Relaxed structures: F-43m ZnTe(110) on R-3c LaAlO3(11-20)

3 cells of ZnTe(110) on 2 of LaAlO3(11-20), with [1-1-2] along [2-201]; the film is strained by +1.5% and +1.2% in the plane and −0.8% along its normal. The learned potential PET-MAD placed the film on the substrate, for up to three pairs of terminations. DFT then relaxed up to 6 Å on each side of the interface, with the rest of the substrate held and the rest of the film rigid, and the same atoms of each slab alone.

The strained slab of F-43m ZnTe(110) alone (27 Te and 27 Zn atoms), relaxed in r2SCAN+rVV10:
54
Lattice="-0.0204 7.5582 0 -10.6788 0 0 0 0 30.72" pbc="T T F"
Te -6.085 0.888 6.673
Te -9.652 3.408 6.671
Te -2.54 5.926 6.668
Zn -3.609 0.611 7.379
Zn -7.175 3.131 7.379
Zn -0.063 5.651 7.378
Zn -10.456 2.262 8.9
Zn -3.342 4.782 8.9
Zn -6.909 7.301 8.901
Te -2.439 2.276 8.985
Te -6.004 4.796 8.986
Te -9.571 7.316 8.985
Te -6.001 0.998 11.082
Zn -3.339 0.983 11.12
Te -9.569 3.518 11.082
Zn -6.906 3.503 11.12
Zn -10.472 6.022 11.119
Te -2.455 6.037 11.082
Zn -10.451 2.253 13.227
Te -2.431 2.27 13.227
Te -5.998 4.79 13.227
Zn -3.338 4.773 13.227
Te -9.564 7.309 13.227
Zn -6.905 7.292 13.227
Te -5.987 1.01 15.362
Zn -3.328 0.994 15.362
Te -9.554 3.53 15.362
Zn -6.895 3.513 15.362
Zn -10.461 6.032 15.362
Te -2.441 6.049 15.362
Zn -10.451 2.253 17.496
Te -2.431 2.27 17.497
Te -5.998 4.79 17.497
Zn -3.338 4.773 17.496
Te -9.564 7.309 17.497
Zn -6.905 7.292 17.496
Te -5.999 1.001 19.641
Zn -3.338 0.985 19.604
Te -9.566 3.52 19.641
Zn -6.904 3.505 19.604
Zn -10.471 6.024 19.604
Te -2.453 6.04 19.641
Te -2.438 2.278 21.739
Te -6.004 4.797 21.739
Te -9.57 7.317 21.739
Zn -10.455 2.263 21.823
Zn -3.342 4.783 21.823
Zn -6.909 7.302 21.823
Zn -3.607 0.613 23.343
Zn -7.174 3.133 23.343
Zn -0.061 5.652 23.343
Te -6.086 0.887 24.052
Te -9.653 3.406 24.052
Te -2.54 5.926 24.052

The interface (28 Al, 28 La, 84 O, 27 Te and 27 Zn atoms), relaxed in r2SCAN+rVV10:
194
Lattice="-0.0204 7.5582 0 -10.6788 0 0 0 0 50.4" pbc="T T F"
O -8.99 0.021 6.632
O -3.65 0.021 6.632
O -7.043 3.759 6.634
O -1.704 3.759 6.634
O -5.355 5.668 7.527
O -0.015 5.668 7.527
La -8.014 1.893 7.617
La -2.674 1.893 7.617
La -8.025 5.67 7.573
La -2.686 5.67 7.573
O -10.682 1.89 7.66
O -5.343 1.89 7.66
Al -5.569 3.799 7.722
Al -0.229 3.799 7.722
Al -10.48 7.539 7.721
Al -5.141 7.539 7.721
O -9.275 3.832 8.786
O -3.936 3.832 8.786
O -6.774 7.505 8.782
O -1.435 7.505 8.782
O -6.558 3.844 9.211
O -1.219 3.844 9.211
O -9.491 7.489 9.209
O -4.151 7.489 9.209
O -8.014 1.889 10.219
O -2.675 1.889 10.219
Al -8.024 0.007 10.336
Al -2.685 0.007 10.336
La -5.345 1.892 10.341
La -0.006 1.892 10.341
Al -8.004 3.772 10.337
Al -2.665 3.772 10.337
O -8.023 5.67 10.442
La -5.355 5.67 10.355
O -2.683 5.67 10.442
La -0.016 5.67 10.355
O -6.634 0.082 11.629
O -1.295 0.082 11.629
O -9.393 3.697 11.632
O -4.053 3.697 11.632
O -9.291 0.105 11.739
O -3.952 0.105 11.739
O -6.736 3.671 11.738
O -1.396 3.671 11.738
O -5.355 5.669 12.864
O -0.015 5.669 12.864
Al -5.339 0 13.014
Al 0 0 13.014
La -8.014 1.89 13.014
La -2.675 1.89 13.014
Al -5.35 3.779 13.014
Al -0.01 3.779 13.014
La -8.024 5.669 13.014
La -2.685 5.669 13.014
O -5.345 1.89 13.165
O -0.005 1.89 13.165
O -6.76 3.885 14.276
O -1.42 3.885 14.276
O -9.289 7.452 14.276
O -3.95 7.452 14.276
O -9.43 3.885 14.427
O -4.09 3.885 14.427
O -6.619 7.452 14.427
O -1.28 7.452 14.427
O -8.014 1.89 15.539
O -2.675 1.89 15.539
Al -8.009 0 15.689
Al -2.67 0 15.689
La -5.345 1.89 15.689
La -0.005 1.89 15.689
Al -8.019 3.779 15.689
Al -2.68 3.779 15.689
La -5.355 5.669 15.689
La -0.015 5.669 15.689
O -8.024 5.669 15.84
O -2.685 5.669 15.84
O -9.419 0.106 16.951
O -4.08 0.106 16.951
O -6.609 3.673 16.951
O -1.27 3.673 16.951
O -6.75 0.106 17.102
O -1.41 0.106 17.102
O -9.279 3.673 17.102
O -3.939 3.673 17.102
O -5.355 5.669 18.213
O -0.015 5.669 18.213
Al -5.339 0 18.364
Al 0 0 18.364
La -8.014 1.89 18.364
La -2.675 1.89 18.364
Al -5.35 3.779 18.364
Al -0.01 3.779 18.364
La -8.024 5.669 18.364
La -2.685 5.669 18.364
O -5.345 1.89 18.514
O -0.005 1.89 18.514
O -6.737 7.451 19.635
O -9.322 3.874 19.652
O -6.654 3.864 19.739
O -3.98 3.901 19.685
O -1.403 7.436 19.665
O -9.401 7.485 19.739
O -1.312 3.87 19.776
O -4.063 7.463 19.777
O -7.996 1.887 20.921
O -2.684 1.893 20.941
La -10.673 1.903 21.03
La -5.347 1.872 21.047
Al -8.048 3.779 21.031
La -5.354 5.657 21.034
La -0.016 5.681 21.035
Al -7.994 7.557 21.019
Al -2.699 3.784 21.077
O -8.041 5.668 21.121
Al -2.67 7.551 21.073
O -2.678 5.667 21.245
O -6.504 0.012 22.152
O -1.232 0.131 22.214
O -9.492 3.711 22.191
O -4.078 3.681 22.28
O -9.242 0.083 22.532
O -6.784 3.728 22.538
O -3.866 0.052 22.667
O -1.468 3.708 22.682
Al -0.137 0.037 23.603
Al -5.239 3.724 23.625
O -5.345 5.614 23.631
O -10.677 5.719 23.576
La -8.004 5.708 23.646
O -5.432 1.868 23.723
Al -10.522 3.798 23.683
Al -5.541 7.544 23.714
O -10.621 1.899 23.834
La -8.016 1.872 23.817
La -2.747 5.643 23.845
La -2.675 1.875 23.863
O -9.029 3.948 24.747
O -7.089 7.468 24.669
O -1.494 7.548 24.818
O -4.023 3.641 24.985
Zn -4.783 2.662 26.541
Te -4.266 7.521 26.509
Te -0.977 4.526 26.599
Zn -9.067 4.216 26.724
Zn -1.653 7.133 26.73
Te -7.434 2.264 26.972
Te -7.881 5.954 28.532
Zn -5.234 6.146 28.629
Te -0.608 0.948 28.697
Zn -8.611 0.868 28.832
Te -4.209 3.679 28.85
Zn -1.617 3.405 28.861
Zn -5.181 2.253 30.846
Zn -8.655 4.784 30.781
Te -4.278 7.33 30.804
Zn -1.602 7.259 30.825
Te -7.813 2.26 30.903
Te -0.638 4.775 30.866
Zn -8.702 0.978 32.969
Te -0.682 0.995 32.969
Te -4.249 3.514 32.969
Zn -1.589 3.498 32.969
Te -7.815 6.034 32.969
Zn -5.156 6.017 32.969
Zn -5.146 2.238 35.103
Te -7.805 2.255 35.104
Zn -8.712 4.757 35.103
Te -0.692 4.774 35.104
Te -4.259 7.294 35.104
Zn -1.6 7.277 35.103
Zn -8.702 0.978 37.238
Te -0.682 0.995 37.238
Te -4.249 3.514 37.238
Zn -1.589 3.498 37.238
Te -7.815 6.034 37.238
Zn -5.156 6.017 37.238
Zn -5.155 2.229 39.346
Zn -8.722 4.749 39.346
Zn -1.609 7.268 39.346
Te -7.817 2.245 39.383
Te -0.704 4.764 39.383
Te -4.271 7.284 39.383
Te -0.689 1.003 41.481
Te -4.255 3.522 41.481
Te -7.822 6.041 41.481
Zn -8.706 0.988 41.564
Zn -1.593 3.507 41.564
Zn -5.16 6.027 41.564
Zn -5.425 1.857 43.085
Zn -8.991 4.377 43.085
Zn -1.879 6.896 43.085
Te -7.904 2.131 43.794
Te -0.791 4.65 43.794
Te -4.358 7.17 43.794

The interface (28 Al, 28 La, 84 O, 27 Te and 27 Zn atoms), relaxed in r2SCAN+rVV10:
194
Lattice="-0.0204 7.5582 0 -10.6788 0 0 0 0 50.4" pbc="T T F"
O -9.022 0.021 6.535
O -3.682 0.021 6.535
O -9.048 3.772 6.58
O -3.709 3.772 6.58
O -5.52 5.679 7.382
O -0.18 5.679 7.382
La -8.076 1.896 7.523
O -5.452 1.883 7.549
La -2.736 1.896 7.523
O -0.112 1.883 7.549
La -8.083 5.682 7.504
La -2.744 5.682 7.504
Al -10.54 3.81 7.649
Al -5.201 3.81 7.649
Al -10.53 7.535 7.627
Al -5.19 7.535 7.627
O -6.767 3.824 8.732
O -1.428 3.824 8.732
O -6.718 7.517 8.81
O -1.378 7.517 8.81
O -9.489 3.871 9.121
O -4.15 3.871 9.121
O -9.435 7.45 9.052
O -4.096 7.45 9.052
O -8.032 1.891 10.123
O -2.693 1.891 10.123
Al -8.014 0.006 10.247
Al -2.675 0.006 10.247
Al -8.011 3.773 10.246
Al -2.672 3.773 10.246
La -5.359 1.877 10.25
La -0.02 1.877 10.25
La -5.397 5.689 10.274
La -0.058 5.689 10.274
O -7.969 5.666 10.366
O -2.629 5.666 10.366
O -6.587 3.672 11.49
O -1.248 3.672 11.49
O -9.346 0.093 11.6
O -6.683 0.099 11.594
O -4.007 0.093 11.6
O -1.344 0.099 11.594
O -9.243 3.693 11.71
O -3.903 3.693 11.71
O -5.355 5.669 12.774
O -0.015 5.669 12.774
Al -5.339 0 12.925
Al 0 0 12.925
La -8.014 1.89 12.925
La -2.675 1.89 12.925
Al -5.35 3.779 12.925
Al -0.01 3.779 12.925
La -8.024 5.669 12.925
La -2.685 5.669 12.925
O -5.345 1.89 13.075
O -0.005 1.89 13.075
O -6.76 3.885 14.187
O -1.42 3.885 14.187
O -9.289 7.452 14.187
O -3.95 7.452 14.187
O -9.43 3.885 14.337
O -4.09 3.885 14.337
O -6.619 7.452 14.337
O -1.28 7.452 14.337
O -8.014 1.89 15.449
O -2.675 1.89 15.449
Al -8.009 0 15.599
Al -2.67 0 15.599
La -5.345 1.89 15.599
La -0.005 1.89 15.599
Al -8.019 3.779 15.599
Al -2.68 3.779 15.599
La -5.355 5.669 15.599
La -0.015 5.669 15.599
O -8.024 5.669 15.75
O -2.685 5.669 15.75
O -9.419 0.106 16.862
O -4.08 0.106 16.862
O -6.609 3.673 16.862
O -1.27 3.673 16.862
O -6.75 0.106 17.012
O -1.41 0.106 17.012
O -9.279 3.673 17.012
O -3.939 3.673 17.012
O -5.355 5.669 18.124
O -0.015 5.669 18.124
Al -5.339 0 18.274
Al 0 0 18.274
La -8.014 1.89 18.274
La -2.675 1.89 18.274
Al -5.35 3.779 18.274
Al -0.01 3.779 18.274
La -8.024 5.669 18.274
La -2.685 5.669 18.274
O -5.345 1.89 18.425
O -0.005 1.89 18.425
O -9.258 7.452 19.496
O -3.939 7.459 19.533
O -9.361 3.891 19.624
O -6.683 3.887 19.625
O -4.008 3.897 19.582
O -1.351 3.892 19.619
O -6.606 7.442 19.717
O -1.263 7.447 19.714
O -7.966 1.888 20.797
O -2.631 1.888 20.784
La -5.386 1.889 20.947
Al -2.705 3.771 20.943
La -5.356 5.653 20.936
La -0.014 5.68 20.927
Al -8.012 0.008 20.959
Al -2.664 0.01 20.974
La -0.06 1.882 20.957
Al -8.025 3.771 20.96
O -8.02 5.669 21.112
O -2.703 5.672 21.103
O -9.492 0.115 22.076
O -4.131 3.63 22.102
O -4.092 0.131 22.181
O -9.376 3.642 22.217
O -6.739 3.675 22.432
O -1.433 3.693 22.421
O -6.787 0.11 22.494
O -1.443 0.098 22.465
O -0.071 5.668 23.435
Al -10.607 3.746 23.502
O -5.482 5.671 23.489
Al -10.543 0.031 23.593
Al -5.231 0.004 23.569
Al -5.193 3.776 23.553
La -8.073 5.675 23.635
La -2.681 5.686 23.631
O -0.132 1.889 23.735
La -8.08 1.923 23.769
La -2.74 1.896 23.821
O -5.459 1.887 23.862
O -3.685 3.91 24.558
O -8.947 7.556 24.559
O -9.44 3.851 24.842
O -3.881 7.379 24.794
Te -0.643 6.892 26.466
Zn -9.822 4.587 26.593
Te -7.121 4.652 26.709
Zn -3.307 7.138 26.708
Te -3.689 2.08 27.038
Zn -6.174 2.348 27.338
Zn -10.297 0.688 28.574
Te -0.191 3.284 28.692
Te -7.544 0.691 28.759
Zn -6.439 5.85 28.938
Te -3.847 5.798 28.887
Zn -2.809 3.387 29.036
Zn -6.557 2.003 30.903
Zn -10.076 4.527 30.899
Te -0.284 7.053 30.875
Te -3.874 2.016 31.006
Te -7.429 4.515 30.959
Zn -2.929 7.111 30.96
Zn -10.062 0.772 33.063
Te -7.403 0.755 33.063
Zn -2.95 3.292 33.063
Te -0.29 3.275 33.063
Zn -6.516 5.811 33.063
Te -3.857 5.794 33.063
Zn -6.506 2.032 35.197
Te -3.847 2.015 35.198
Te -7.413 4.535 35.198
Zn -10.072 4.551 35.197
Zn -2.96 7.071 35.197
Te -0.301 7.054 35.198
Zn -10.062 0.772 37.332
Te -7.403 0.755 37.332
Zn -2.95 3.292 37.332
Te -0.29 3.275 37.332
Zn -6.516 5.811 37.332
Te -3.857 5.794 37.332
Zn -6.496 2.04 39.44
Zn -10.062 4.56 39.44
Zn -2.95 7.079 39.44
Te -3.835 2.025 39.477
Te -7.401 4.545 39.477
Te -0.289 7.064 39.477
Te -7.396 0.748 41.575
Te -0.284 3.267 41.575
Te -3.85 5.787 41.575
Zn -10.058 0.762 41.658
Zn -2.946 3.282 41.658
Zn -6.512 5.801 41.658
Zn -6.227 2.412 43.179
Zn -9.793 4.932 43.179
Zn -2.681 7.451 43.179
Te -3.748 2.139 43.888
Te -7.314 4.659 43.888
Te -0.202 7.178 43.888
